Relaxed point defects in LaScSe3 (Pnma)

Each is one defect in a periodic cell, named by the atoms that it adds and removes. Nearby atoms may have rearranged, and its site needn't be the most stable one. Unless it was free, the lattice is the bulk crystal's, which may come from another functional.

One Sc vacancy (La12Sc11Se36, charge -2, atomic moments summing to 0.7 μB), relaxed in r2SCAN:
59
Lattice="-7.5525 0 6.8326 0 -10.0581 6.8326 7.5525 10.0581 6.8326" pbc="T T T"
Sc 0.025 -5.004 3.478
Se 0.152 -2.501 4.171
Se 2.491 0.54 4.596
Se 2.402 4.448 4.602
Se -1.458 0.478 5.64
Se -1.418 -5.642 5.667
Se -3.585 -2.538 5.989
La 0.764 2.355 6.318
La 0.775 -7.571 6.695
Sc -3.776 0.003 6.83
Sc 3.775 5.029 6.831
Sc -3.784 -5.02 6.895
La -0.773 -2.493 6.972
La 6.784 7.705 7.345
Se -3.967 2.54 7.677
Se 3.463 2.51 7.693
Se 1.419 -4.42 7.997
Se 1.437 -0.646 8.01
Se -6.093 -0.482 8.023
Se 1.416 5.696 8.058
Se -2.382 -4.338 9.053
Se -2.347 -0.586 9.05
Se 5.149 5.609 9.061
Se 5.061 9.518 9.073
Se -0.222 2.517 9.279
Se -0.153 -7.56 9.495
La 3.017 -2.545 9.991
La -4.65 -2.355 9.983
La 2.972 7.587 9.99
Sc -0.026 -5.056 10.185
Sc 0.028 0.012 10.2
Sc -0.001 5.031 10.246
La -2.904 -7.704 10.513
La -2.977 2.47 10.505
La 4.531 2.542 10.504
Se 0.272 -2.513 11.107
Se 0.222 7.539 11.222
Se -5.207 -9.475 11.444
Se -5.173 -5.725 11.445
Se 2.374 0.604 11.448
Se 2.351 4.421 11.488
Se -1.384 -5.656 12.442
Se -1.419 4.36 12.435
Se -1.349 0.58 12.451
Se 6.117 0.645 12.484
Se -3.513 -2.53 12.762
Se 4.089 -2.513 12.799
La 0.773 2.507 13.413
Sc -3.769 -5.039 13.6
Sc -3.746 0.006 13.622
Sc 3.749 -0.011 13.709
La -0.776 -2.506 13.914
Se 3.512 2.527 14.565
Se 1.349 -0.58 14.875
Se 1.383 5.656 14.886
Se -2.353 -4.421 15.84
Se -2.377 -0.609 15.884
Se -0.273 2.51 16.222
Sc -0.028 -0.017 17.126

One interstitial Se atom (La12Sc12Se37, charge -1, atomic moments summing to 0.7 μB), relaxed in r2SCAN:
61
Lattice="-7.5525 0 6.8326 0 -10.0581 6.8326 7.5525 10.0581 6.8326" pbc="T T T"
Sc 0.089 -0.02 3.303
Se 0.31 -2.556 4.233
Se 2.414 0.584 4.591
Se 2.392 4.378 4.614
Se -1.28 0.349 5.473
Se -1.444 -5.565 5.567
Se -3.553 -2.447 6.05
La 0.595 -7.55 6.359
La 0.706 2.483 6.593
Sc 3.756 5.014 6.793
Sc -3.751 -4.992 6.861
La -0.762 -2.417 7.037
Sc -3.775 0.19 6.953
Se -2.499 2.515 7.172
Se 3.532 2.504 7.652
Se 1.434 -4.28 7.979
Se -6.12 -0.751 7.986
Se 1.428 -0.539 8.037
Se 1.432 5.639 8.053
Se -4.875 2.518 8.292
Se -2.307 -4.372 9.005
Se 5.196 5.575 9.024
Se 5.215 9.389 9.01
Se -2.33 -0.551 9.101
Se -0.359 -7.549 9.286
Se 0.004 2.538 9.582
La 3.056 -2.487 9.926
La -4.488 -2.524 9.998
La 3.066 7.508 10.046
Sc 0.099 -5.016 10.146
Sc -7.516 -5.031 10.225
Sc 0.058 0 10.286
Sc 0.046 5.066 10.281
La -2.893 2.513 10.436
La 4.555 2.532 10.451
La -2.949 -7.533 10.636
Se 0.345 -2.487 11.087
Se 0.294 7.562 11.139
Se -5.153 -9.432 11.496
Se -5.15 -5.656 11.505
Se 2.435 0.608 11.478
Se 2.44 4.481 11.468
Se -1.25 -5.38 12.328
Se 6.099 0.556 12.386
Se -1.352 0.599 12.491
Se -1.363 4.445 12.488
Se 4.028 -2.529 12.772
Se -3.547 -2.566 12.852
La 0.845 2.537 13.375
Sc -3.762 -0.021 13.611
Sc 3.792 -0.01 13.696
Sc -3.754 -5.217 13.779
La -0.763 -2.54 13.859
La -0.784 7.469 13.932
Se 3.566 2.517 14.592
Se 1.45 -0.648 14.888
Se 1.427 5.578 14.869
Se -2.324 -0.597 15.831
Se -2.323 -4.448 15.92
Se -0.194 2.499 16.24
Sc 0.033 -0.022 17.048

One interstitial La atom (La13Sc12Se36, charge +2, atomic moments summing to 0.6 μB), loosely relaxed in r2SCAN:
61
Lattice="-7.5525 0 6.8326 0 -10.0581 6.8326 7.5525 10.0581 6.8326" pbc="T T T"
Sc 0.03 0.062 3.439
Se 0.183 -2.52 4.11
Se 2.405 0.664 4.54
Se 2.432 4.543 4.585
Se -1.413 -5.725 5.627
Se -1.408 0.649 5.616
Se -3.56 -2.52 5.885
La 0.762 2.576 6.508
Sc -3.756 -0.014 6.777
Sc 3.757 4.92 6.912
La -0.848 -2.496 6.976
La 6.817 7.553 7.538
Se -4.016 2.501 7.617
Se 3.5 2.475 7.716
Se 1.245 -4.64 7.772
Se 1.253 -0.384 7.788
Se -6.117 -0.544 8.03
Se 1.319 5.58 7.967
Se -2.364 -4.408 8.984
Se -2.371 -0.609 8.99
La 2.689 -2.52 9.069
Se 5.171 5.464 9.148
Se 5.174 9.642 9.132
Se -0.187 -7.521 9.395
Se -0.234 2.529 9.376
La 3.069 7.552 9.825
La -4.541 -2.518 9.928
Sc 0.015 -5.017 10.164
Sc 0.002 0.028 10.166
Sc 0.117 4.979 10.182
La -3.026 2.59 10.415
La -2.975 -7.556 10.453
La 4.54 2.486 10.531
Se 0.372 -2.492 10.925
La 5.207 -2.542 11.204
Se 0.486 7.53 11.255
Se -5.174 -9.454 11.409
Se -5.177 -5.696 11.375
Se 2.387 0.548 11.431
Se 2.365 4.395 11.435
Se -1.396 -5.544 12.372
Se 6.07 0.366 12.379
Se -1.416 0.624 12.368
Se -1.47 4.612 12.384
Se -3.684 -2.515 12.854
La -6.802 -7.654 13.381
La 0.743 2.551 13.35
Sc -3.781 -5.129 13.515
Sc -3.754 0.084 13.519
Se 3.793 -2.516 13.591
Sc 3.783 5.048 13.621
La -0.768 -2.534 13.69
Sc 3.717 0.107 13.728
Se 3.487 2.558 14.504
Se 1.309 -0.574 14.794
Se 1.421 5.569 14.865
Se -2.353 -4.448 15.738
Se -2.342 -0.645 15.731
Se -0.262 2.479 16.188
Sc 0.111 0.03 17.01
Sc 0.02 4.946 17.106

One interstitial Sc atom (La12Sc13Se36, charge +2, atomic moments summing to 0.7 μB), loosely relaxed in r2SCAN:
61
Lattice="-7.5525 0 6.8326 0 -10.0581 6.8326 7.5525 10.0581 6.8326" pbc="T T T"
Sc -0.013 -0.047 3.372
Se 0.275 -2.517 4.289
Se 2.466 0.458 4.543
Se 2.409 4.523 4.607
Se -1.431 -5.591 5.619
Se -1.461 0.526 5.582
Se -3.542 -2.551 5.953
La 1.027 2.434 6.28
La 0.653 -7.523 6.554
Sc -3.974 -0.149 6.752
Sc 3.77 5.092 6.898
La -0.771 -2.527 7.087
Sc -1.816 2.206 7.547
Se 3.693 2.49 7.51
Se -6.204 -0.645 8.016
Se 1.433 -0.642 8.027
Se -4.272 2.501 7.971
Se 1.348 -4.444 8.062
Se 1.422 5.631 8.059
Se -2.328 -0.429 8.923
Se 5.18 9.479 9.029
Se -2.378 -4.436 9.079
Se 5.177 5.627 9.08
Se -0.199 -7.563 9.481
Se -0.122 2.524 9.455
La 3.002 -2.57 10.006
La -4.524 -2.477 9.99
La 3.001 7.563 9.951
Sc -7.537 -5.024 10.257
Sc -0.03 -5.047 10.27
Sc 0.045 -0.055 10.263
Sc 0.012 5.102 10.29
La -3.047 -7.556 10.405
La 4.517 2.538 10.472
La -2.959 2.543 10.915
Se 0.198 -2.552 11.118
Se 0.24 7.584 11.087
Se -5.214 -9.422 11.446
Se 2.377 0.582 11.423
Se -5.196 -5.68 11.494
Se 2.353 4.429 11.467
Se 6.116 0.615 12.424
Se -1.347 0.524 12.49
Se -1.33 4.502 12.539
Se -1.462 -5.812 12.575
Se -3.479 -2.584 12.791
Se 4.016 -2.51 12.811
La 0.801 2.487 13.432
Sc 3.781 -0.009 13.628
Sc -3.873 -5.022 13.691
Sc -3.754 -0.117 13.687
Sc 3.756 5.02 13.674
La -0.785 7.494 13.911
La -0.736 -2.5 13.995
Se 3.576 2.509 14.456
Se 1.421 -0.566 14.876
Se 1.432 5.645 14.908
Se -2.354 -4.496 15.869
Se -2.388 -0.631 15.896
Se -0.263 2.534 16.224
Sc -0.03 0.031 17.057

Se in place of one La atom (La11Sc12Se37, charge +1), loosely relaxed in r2SCAN:
60
Lattice="-7.5525 0 6.8326 0 -10.0581 6.8326 7.5525 10.0581 6.8326" pbc="T T T"
Sc 0.005 -4.988 3.43
Sc 0.166 0.046 3.367
Se 0.214 -2.468 4.26
Se 2.486 0.414 4.525
Se 2.472 4.569 4.55
Se -1.396 -5.585 5.634
Se -1.369 0.691 5.687
Se -3.475 -2.472 5.93
Se -0.064 2.484 6.701
Sc 3.727 0.01 6.835
Sc -3.843 -0.02 6.891
Sc 3.703 4.964 6.86
La -0.744 -2.619 7.117
La 6.765 7.517 7.141
Se 3.406 2.484 7.587
Se -4.003 2.497 7.723
Se 1.42 -4.485 8.012
Se -6.153 -0.636 7.991
Se 1.46 -0.781 8.063
Se 1.427 5.74 8.084
Se -2.318 -0.674 8.979
Se 5.181 5.592 9.04
Se -2.338 -4.52 9.114
Se -0.294 2.493 9.114
Se 5.217 9.566 9.112
Se -0.219 -7.552 9.352
La 3.037 7.604 9.932
La 3.061 -2.553 10.081
La -4.516 -2.537 10.05
Sc 0.161 -5.105 10.215
Sc 0.022 -0.145 10.21
Sc 0.02 5.146 10.258
La -3.045 -7.523 10.353
La 4.504 2.529 10.361
La -3.084 2.511 10.579
Se 0.227 -2.59 11.141
Se 0.282 7.591 11.154
Se 2.35 0.595 11.414
Se 2.333 4.399 11.444
Se -5.141 -9.435 11.464
Se -5.144 -5.597 11.465
Se -1.377 0.622 12.369
Se -1.381 4.397 12.406
Se 6.14 0.642 12.457
Se -1.345 -5.735 12.562
Se -3.415 -2.588 12.814
Se 4.005 -2.498 12.924
La -6.771 -7.514 13.342
La 0.756 2.499 13.445
Sc 3.803 0.04 13.629
Sc 3.773 5.055 13.63
Sc -3.806 -5.03 13.737
La -0.705 -2.397 14.012
Se 3.551 2.551 14.437
Se 1.436 -0.484 14.898
Se 1.427 5.636 14.872
Se -2.307 -4.403 15.849
Se -2.36 -0.543 15.878
Se -0.201 2.554 16.284
Sc -0.001 0.042 17.113

Se in place of one La atom (La11Sc12Se37, charge -1), relaxed in r2SCAN:
60
Lattice="-7.5525 0 6.8326 0 -10.0581 6.8326 7.5525 10.0581 6.8326" pbc="T T T"
Sc 0.169 0.045 3.381
Se 0.223 -2.492 4.254
Se 2.516 0.383 4.498
Se 2.509 4.567 4.514
Se -1.472 0.656 5.504
Se -1.381 -5.606 5.616
Se -3.46 -2.455 5.92
Se -0.302 2.469 6.475
Sc -3.766 -4.985 6.809
Sc -3.829 -0.001 6.888
Sc 3.688 -0.012 6.86
Sc 3.671 4.975 6.87
La -0.743 -2.608 7.122
Se 3.413 2.48 7.561
Se -4.005 2.487 7.788
Se 1.404 -4.505 8.01
Se -6.159 -0.632 7.973
Se 1.421 -0.767 8.082
Se 1.379 5.713 8.072
Se -2.295 -0.648 8.967
Se -2.339 -4.487 9.069
Se 5.157 5.605 9.07
Se 5.199 9.519 9.061
Se -0.247 -7.567 9.32
Se -0.115 2.495 9.861
La 2.987 7.577 9.939
La -4.506 -2.516 10.048
La 3.041 -2.579 10.074
La -3.08 -7.544 10.285
Sc 0.161 -5.13 10.254
Sc 0.023 -0.077 10.257
La 4.521 2.538 10.332
Sc 0.008 5.064 10.277
La -2.964 2.493 10.672
Se 0.246 7.606 11.135
Se 0.23 -2.605 11.157
Se 2.435 0.519 11.415
Se 2.421 4.509 11.438
Se -5.173 -9.426 11.461
Se -5.168 -5.633 11.453
Se -1.475 -5.762 12.363
Se 6.146 0.683 12.436
Se -1.417 0.456 12.515
Se -1.414 4.546 12.536
Se -3.473 -2.613 12.841
Se 3.993 -2.503 12.907
La 0.729 2.489 13.156
La -6.753 -7.522 13.368
Sc 3.815 0.023 13.642
Sc -3.807 -5.069 13.731
La -0.742 -2.395 14.017
La -0.8 7.496 13.952
Se 3.462 2.552 14.388
Se 1.444 -0.518 14.898
Se 1.454 5.686 14.883
Se -2.293 -4.434 15.827
Se -2.394 -0.567 15.916
Se -0.232 2.55 16.119
Sc -0.012 0.068 17.085
Sc 0.009 5.033 17.06

Se in place of one La atom (La11Sc12Se37, charge -3), relaxed in r2SCAN:
60
Lattice="-7.5525 0 6.8326 0 -10.0581 6.8326 7.5525 10.0581 6.8326" pbc="T T T"
Sc -0.004 0.056 3.478
Se 0.18 -2.516 4.222
Se 2.434 0.493 4.494
Se 2.436 4.507 4.528
Se -1.45 -5.645 5.603
Se -1.469 0.618 5.593
Se -3.621 -2.54 5.955
La 0.773 -7.538 6.582
Sc -3.735 0.011 6.777
Sc 3.482 0.078 6.883
Sc 3.517 4.975 6.877
La -0.848 -2.621 7.04
Se 4.479 2.525 7.109
La 6.723 7.518 7.101
Se -4.036 2.496 7.741
Se 1.326 -4.548 8.007
Se -6.204 -0.586 7.998
Se 1.34 -0.897 8.073
Se 2.298 2.5 8.092
Se 1.341 5.903 8.072
Se -2.411 -4.443 9.029
Se -2.349 -0.655 8.973
Se 5.166 9.47 8.976
Se 5.08 5.593 9.05
Se -0.319 -7.56 9.338
Se -0.234 2.51 9.548
La 2.99 -2.657 9.987
La -4.571 -2.453 9.986
La 2.966 7.652 9.956
Sc -0.005 -0.064 10.186
Sc 7.5 5.025 10.236
Sc 0.004 5.084 10.211
Sc -0.01 -5.113 10.336
La 4.46 2.533 10.256
La -3.014 -7.525 10.542
La -2.993 2.516 10.596
Se 0.242 -2.576 11.115
Se 0.22 7.624 11.122
Se -5.222 -9.439 11.434
Se -5.24 -5.638 11.445
Se 2.38 0.555 11.41
Se 2.364 4.45 11.45
Se -1.379 0.402 12.391
Se 6.082 0.69 12.398
Se -1.332 4.624 12.431
Se -1.472 -5.658 12.458
Se -3.662 -2.495 12.842
Se 3.967 -2.518 12.827
La 0.738 2.472 13.207
Sc -3.756 -5.055 13.612
Sc 3.756 0.023 13.62
Sc 3.728 5.006 13.671
La -0.881 -2.417 13.862
Se 3.426 2.519 14.54
Se 1.354 -0.53 14.84
Se 1.384 5.67 14.887
Se -2.335 -4.413 15.81
Se -2.476 -0.542 15.874
Se -0.213 2.548 16.154
Sc -0.067 0.056 17.047

Se in place of one La atom (La11Sc12Se37, charge -5), loosely relaxed in r2SCAN:
60
Lattice="-7.5525 0 6.8326 0 -10.0581 6.8326 7.5525 10.0581 6.8326" pbc="T T T"
Sc 0.223 0.196 3.696
Se 0.244 -2.488 4.021
Se 2.449 4.46 4.564
Se -1.944 0.495 5.274
Se -1.434 -5.666 5.556
Se -3.524 -2.503 6.1
Se 0.789 0.65 6.228
La 0.737 -7.518 6.617
Sc 3.357 0.044 6.726
Sc -3.87 0.052 6.794
Sc -3.687 -5.012 6.861
La -0.486 -1.946 6.872
Sc 3.632 4.985 6.889
La 6.739 7.559 7.245
Se 3.5 2.531 7.624
Se -4.055 2.553 7.733
Se 1.322 -4.444 7.989
Se -6.247 -0.507 7.977
Se 1.393 5.828 8.119
Se 1.718 -0.947 8.592
Se -2.148 -0.542 8.891
Se -2.341 -4.415 9.038
Se 5.17 9.498 8.993
Se 5.112 5.628 9.096
Se -0.293 -7.509 9.396
Se -0.021 2.525 9.697
La -4.456 -2.41 9.793
La 2.986 7.662 10.056
La 3.141 -2.834 10.171
Sc -0.013 -5.04 10.339
Sc 0.058 5.062 10.263
Sc 0.035 -0.054 10.372
La 4.482 2.542 10.378
La -3.072 -7.455 10.497
La -2.845 2.588 10.516
Se -4.665 0.396 10.888
Se 0.223 7.596 11.22
Se 0.317 -2.565 11.292
Se -5.349 -9.368 11.427
Se -5.283 -5.637 11.453
Se 2.434 4.552 11.464
Se 2.393 0.67 11.563
Se -1.497 -5.678 12.447
Se 6.061 0.706 12.436
Se -1.425 0.539 12.544
Se -1.435 4.579 12.506
Se -3.65 -2.501 12.731
Se 4.003 -2.49 12.946
La 0.725 2.576 13.202
Sc -3.794 -5.022 13.593
Sc 3.754 0.049 13.722
La -0.895 -2.41 13.95
Se 3.429 2.566 14.549
Se 1.405 5.634 14.842
Se 1.37 -0.572 14.919
Se -2.268 -4.507 15.783
Se -2.436 -0.62 15.897
Se -0.308 2.531 16.081
Sc -0.023 5.002 17.038
Sc -0.124 0.027 17.079

Se in place of one La atom (La11Sc12Se37, charge -2, atomic moments summing to 0.7 μB), loosely relaxed in r2SCAN:
60
Lattice="-7.5525 0 6.8326 0 -10.0581 6.8326 7.5525 10.0581 6.8326" pbc="T T T"
Sc -0.001 0.071 3.489
Se 0.174 -2.515 4.227
Se 2.451 0.46 4.486
Se 2.448 4.554 4.511
Se -1.465 -5.653 5.592
Se -1.463 0.596 5.61
Se -3.607 -2.537 5.981
La 0.756 -7.547 6.559
Sc -3.741 0.018 6.794
Sc 3.543 -0.006 6.806
Sc 3.602 5.076 6.786
La -0.843 -2.604 7.054
Se 4.399 2.534 7.122
La 6.753 7.55 7.12
Se -4.063 2.512 7.737
Se 1.357 -4.472 8.021
Se -6.204 -0.566 8
Se 1.388 -0.835 8.08
Se 2.241 2.42 8.092
Se 1.399 5.805 8.07
Se -2.416 -4.441 9.046
Se -2.363 -0.656 8.992
Se 5.086 5.599 9.038
Se 5.165 9.485 9.005
Se -0.302 -7.532 9.328
Se -0.314 2.501 9.511
La 2.99 -2.632 10.002
La -4.588 -2.462 9.956
La 2.977 7.625 9.989
Sc -0.031 -0.033 10.211
La 4.456 2.527 10.247
Sc -0.016 5.037 10.209
Sc 7.505 5.021 10.236
Sc -0.016 -5.081 10.338
La -2.999 -7.533 10.552
La -3.021 2.514 10.591
Se 0.23 -2.546 11.117
Se 0.2 7.585 11.1
Se -5.217 -9.449 11.435
Se -5.229 -5.645 11.444
Se 2.358 0.6 11.415
Se 2.355 4.423 11.432
Se -1.376 0.427 12.43
Se 6.064 0.69 12.382
Se -1.337 4.597 12.448
Se -1.467 -5.622 12.453
Se -3.614 -2.514 12.791
Se 4.003 -2.483 12.81
La 0.733 2.493 13.247
Sc -3.758 -5.057 13.62
Sc 3.75 0.05 13.638
Sc 3.73 4.996 13.676
La -0.866 -2.461 13.874
Se 3.413 2.518 14.567
Se 1.362 -0.588 14.846
Se 1.378 5.656 14.881
Se -2.354 -4.41 15.827
Se -2.474 -0.558 15.857
Se -0.232 2.528 16.155
Sc -0.064 0.028 17.045

Se in place of one La atom (La11Sc12Se37, charge -4, atomic moments summing to 0.7 μB), loosely relaxed in r2SCAN:
60
Lattice="-7.5525 0 6.8326 0 -10.0581 6.8326 7.5525 10.0581 6.8326" pbc="T T T"
Sc 0.142 0.139 3.543
Se 0.224 -2.512 4.029
Se 2.439 4.496 4.555
Se -1.856 0.554 5.398
Se -1.433 -5.667 5.548
Se 0.862 0.733 5.951
Se -3.511 -2.498 6.082
La 0.741 -7.506 6.601
Sc -3.689 -5.015 6.844
Sc -3.878 0.045 6.844
Sc 3.484 0.047 6.78
La -0.513 -1.983 6.861
Sc 3.629 4.999 6.878
La 6.727 7.533 7.222
Se 3.481 2.534 7.611
Se -4.071 2.551 7.768
Se 1.317 -4.413 7.987
Se -6.239 -0.557 7.968
Se 1.391 5.805 8.116
Se 1.651 -0.852 8.527
Se -2.201 -0.572 8.942
Se -2.334 -4.425 9.02
Se 5.178 9.496 9.03
Se 5.112 5.614 9.088
Se -0.286 -7.505 9.374
Se -0.058 2.526 9.685
La -4.473 -2.501 9.848
La 3.091 -2.764 10.144
La 2.984 7.634 10.052
Sc -0.014 -5.036 10.336
Sc 0.047 5.063 10.264
Sc 0.012 -0.033 10.391
La 4.478 2.53 10.374
La -3.047 -7.443 10.502
La -2.861 2.627 10.554
Se -4.688 0.36 10.946
Se 0.229 7.593 11.218
Se 0.289 -2.549 11.276
Se -5.296 -9.373 11.442
Se -5.264 -5.622 11.449
Se 2.428 4.542 11.459
Se 2.389 0.659 11.563
Se 6.074 0.694 12.441
Se -1.487 -5.667 12.459
Se -1.425 4.578 12.52
Se -1.43 0.554 12.568
Se -3.644 -2.5 12.775
Se 3.998 -2.483 12.933
La 0.741 2.582 13.226
Sc -3.783 -5.027 13.614
Sc 3.758 0.049 13.728
La -0.875 -2.434 13.966
Se 3.445 2.562 14.553
Se 1.403 5.62 14.832
Se 1.381 -0.578 14.928
Se -2.293 -4.488 15.817
Se -2.439 -0.61 15.905
Se -0.301 2.513 16.097
Sc -0.029 4.982 17.026
Sc -0.097 0.021 17.09

Se in place of one Sc atom (La12Sc11Se37, charge -1), relaxed in r2SCAN:
60
Lattice="-7.5525 0 6.8326 0 -10.0581 6.8326 7.5525 10.0581 6.8326" pbc="T T T"
Se -0.894 -1.306 4.038
Se 2.506 0.579 4.58
Se 2.429 4.475 4.634
Se 0.775 -2.832 4.918
Se -1.422 0.415 5.629
Se -1.463 -5.667 5.659
Se -3.631 -2.538 6.14
La 0.896 2.407 6.336
La 0.753 -7.581 6.756
Sc -3.936 -0.024 6.808
Sc -3.834 -5.032 6.893
Sc 3.829 5.077 6.854
La 6.785 7.762 7.07
La -0.864 -2.573 7.353
Se -3.891 2.501 7.589
Se 3.558 2.548 7.683
Se 1.437 -4.499 8.037
Se 1.439 -0.62 7.966
Se -6.18 -0.457 8.01
Se 1.498 5.739 8.063
Se 4.974 9.674 8.88
Se -2.364 -0.485 9.028
Se -2.462 -4.467 9.141
Se 5.265 5.796 9.07
Se -0.216 2.555 9.228
Se -0.15 -7.577 9.559
La 3.011 -2.532 9.913
La -4.576 -2.272 9.862
La 3.044 7.681 10.039
Sc 0.029 0.064 10.148
Sc 0.021 -5.097 10.242
Sc 0.025 5.05 10.191
Sc -7.519 -5.074 10.318
La -2.941 -7.582 10.401
La -2.973 2.515 10.464
La 4.528 2.565 10.523
Se 0.212 -2.493 10.968
Se 0.24 7.573 11.078
Se -5.191 -9.47 11.38
Se 2.348 0.648 11.351
Se -5.205 -5.778 11.486
Se 2.347 4.468 11.477
Se -1.351 0.619 12.394
Se 6.118 0.634 12.416
Se -1.394 4.45 12.407
Se -1.343 -5.687 12.481
Se -3.44 -2.537 12.702
Se 4.039 -2.49 12.716
La 0.726 2.539 13.352
Sc 3.653 0.004 13.55
Sc -3.742 -5.038 13.593
Sc -3.712 -0.002 13.579
La -0.731 -2.515 13.865
Se 3.447 2.536 14.49
Se 1.342 -0.551 14.807
Se 1.34 5.762 14.955
Se -2.342 -4.412 15.812
Se -2.363 -0.612 15.827
Se -0.295 2.551 16.171
Sc -0.031 0.026 17.038

Se in place of one Sc atom (La12Sc11Se37, charge -3), relaxed in r2SCAN:
60
Lattice="-7.5525 0 6.8326 0 -10.0581 6.8326 7.5525 10.0581 6.8326" pbc="T T T"
Sc -0.022 -4.836 3.532
Se -0.583 -2.132 3.714
Se 2.483 0.553 4.546
Se 2.379 4.461 4.595
Se 1.183 -3.015 5.014
Se -1.454 -5.575 5.676
Se -1.501 0.558 5.662
Se -3.704 -2.488 6.072
La 0.747 2.338 6.276
La 0.744 -7.578 6.722
Sc -3.81 0.094 6.775
Sc 3.737 5.042 6.804
Sc -3.804 -4.991 6.917
La -0.884 -2.443 6.981
La 6.78 7.702 7.237
Se 3.456 2.505 7.622
Se -4.025 2.571 7.756
Se -6.171 -0.395 7.899
Se 1.411 -4.385 8.045
Se 1.427 -0.62 7.977
Se 1.437 5.722 8.075
Se -2.307 -0.478 9.008
Se 5.073 5.547 9.025
Se 5.018 9.533 8.956
Se -2.421 -4.273 9.073
Se -0.217 2.572 9.267
Se -0.173 -7.49 9.516
La -4.611 -2.133 9.743
La 3.004 -2.523 9.945
La 2.971 7.626 10.019
Sc -0.051 -5.002 10.194
Sc 0.039 0.061 10.172
Sc -0.007 5.064 10.241
La 4.523 2.635 10.43
La -2.893 -7.703 10.509
La -2.968 2.51 10.52
Se 0.287 -2.452 11.11
Se 0.19 7.593 11.13
Se -5.195 -9.505 11.363
Se 2.375 0.677 11.384
Se -5.158 -5.953 11.518
Se 2.328 4.471 11.515
Se -1.349 0.633 12.427
Se 6.079 0.699 12.404
Se -1.378 -5.637 12.464
Se -1.405 4.431 12.451
Se -3.361 -2.529 12.672
Se 4.066 -2.49 12.747
La 0.762 2.533 13.413
Sc -3.763 -5.053 13.587
Sc -3.741 -0.022 13.562
Sc 3.721 0.024 13.603
La -0.742 -2.5 13.942
Se 3.503 2.553 14.55
Se 1.347 -0.525 14.826
Se 1.374 5.724 14.953
Se -2.357 -4.402 15.844
Se -2.382 -0.576 15.833
Se -0.27 2.604 16.214
Sc -0.034 0.071 17.064

Se in place of one Sc atom (La12Sc11Se37, charge -5), relaxed in r2SCAN:
60
Lattice="-7.5525 0 6.8326 0 -10.0581 6.8326 7.5525 10.0581 6.8326" pbc="T T T"
Se -0.321 -2.25 3.528
Se 2.432 0.638 4.609
Se 2.361 4.481 4.636
Se -1.431 0.501 5.639
Se -1.408 -5.579 5.672
Se -3.582 -2.489 5.936
La 0.706 2.441 6.303
La 0.732 -7.646 6.744
La -0.69 -2.456 6.676
Sc -3.748 0.057 6.816
Sc 3.75 5.032 6.826
Sc -3.772 -4.927 6.913
La 6.735 7.708 7.415
Se -4.016 2.601 7.634
Se 3.411 2.523 7.692
Se -6.151 -0.39 7.863
Se 1.442 -0.642 8.017
Se 1.406 5.671 8.056
Se 1.377 -4.402 8.226
Se 4.913 9.602 8.942
Se -2.439 -4.128 9.031
Se 5.067 5.547 9.046
Se -2.371 -0.473 9.052
Se -0.237 2.566 9.262
Se -0.19 -7.436 9.514
La -4.814 -2.064 9.93
La 2.98 -2.542 10.008
La 2.929 7.612 9.983
Sc -0.195 -4.927 10.235
Sc -0.016 0.039 10.187
Sc -0.059 5.064 10.228
Sc -7.372 -4.857 10.416
La -3.019 2.54 10.424
La -2.888 -7.843 10.487
La 4.537 2.683 10.475
Se 0.135 7.576 11.097
Se 0.301 -2.425 11.232
Se -5.205 -9.645 11.369
Se -5.198 -6.279 11.384
Se 2.344 0.724 11.372
Se 2.311 4.512 11.481
Se -5.899 -3.482 12.151
Se 6.069 0.694 12.395
Se -1.373 0.772 12.412
Se -1.443 4.436 12.429
Se -1.485 -5.632 12.459
Se -3.142 -2.356 12.604
Se 4.051 -2.476 12.81
Sc -3.992 -4.889 13.388
La 0.782 2.612 13.403
Sc -3.727 0.028 13.584
Sc 3.7 0.069 13.59
La -0.756 -2.507 14.085
Se 3.534 2.594 14.503
Se 1.317 -0.497 14.804
Se 1.404 5.675 14.873
Se -2.429 -4.439 15.811
Se -2.414 -0.565 15.867
Se -0.309 2.584 16.17
Sc -0.03 0.069 17.06

Se in place of one Sc atom (La12Sc11Se37, charge -2, atomic moments summing to 0.7 μB), loosely relaxed in r2SCAN:
60
Lattice="-7.5525 0 6.8326 0 -10.0581 6.8326 7.5525 10.0581 6.8326" pbc="T T T"
Sc 0.012 -4.95 3.509
Se -0.691 -2.132 3.788
Se 2.51 0.543 4.536
Se 2.394 4.477 4.605
Se 1.168 -2.927 4.969
Se -1.477 0.484 5.59
Se -1.444 -5.576 5.673
Se -3.713 -2.501 6.098
La 0.777 2.326 6.246
La 0.743 -7.572 6.76
Sc -3.822 0.075 6.753
Sc 3.749 5.05 6.811
Sc -3.818 -5.01 6.906
La -0.875 -2.486 7.026
La 6.773 7.766 7.237
Se 3.468 2.519 7.645
Se -3.976 2.561 7.688
Se 1.421 -4.408 8.047
Se 1.435 -0.627 7.965
Se -6.156 -0.395 7.952
Se 1.442 5.748 8.081
Se -2.281 -0.465 8.963
Se 4.986 9.57 8.984
Se -2.413 -4.33 9.07
Se 5.113 5.606 9.055
Se -0.211 2.574 9.247
Se -0.145 -7.509 9.557
La -4.527 -2.174 9.702
La 3.007 -2.514 9.956
La 2.947 7.634 10.024
Sc -0.026 -5.009 10.208
Sc 0.053 0.073 10.153
Sc -0.01 5.058 10.236
La -2.885 -7.669 10.495
La -2.963 2.514 10.497
La 4.507 2.621 10.459
Se 0.27 -2.454 11.085
Se 0.186 7.589 11.151
Se -5.221 -9.437 11.385
Se 2.372 0.663 11.388
Se -5.199 -5.884 11.512
Se 2.323 4.471 11.513
Se -1.355 0.624 12.408
Se 6.081 0.696 12.429
Se -1.413 4.422 12.443
Se -1.376 -5.651 12.464
Se -3.4 -2.537 12.652
Se 4.058 -2.487 12.76
La 0.748 2.524 13.401
Sc -3.754 -5.033 13.604
Sc -3.733 -0.008 13.568
Sc 3.702 0.018 13.612
La -0.75 -2.494 13.917
Se 3.488 2.55 14.554
Se 1.333 -0.524 14.835
Se 1.354 5.748 14.955
Se -2.357 -4.392 15.838
Se -2.381 -0.577 15.834
Se -0.291 2.585 16.209
Sc -0.05 0.05 17.082
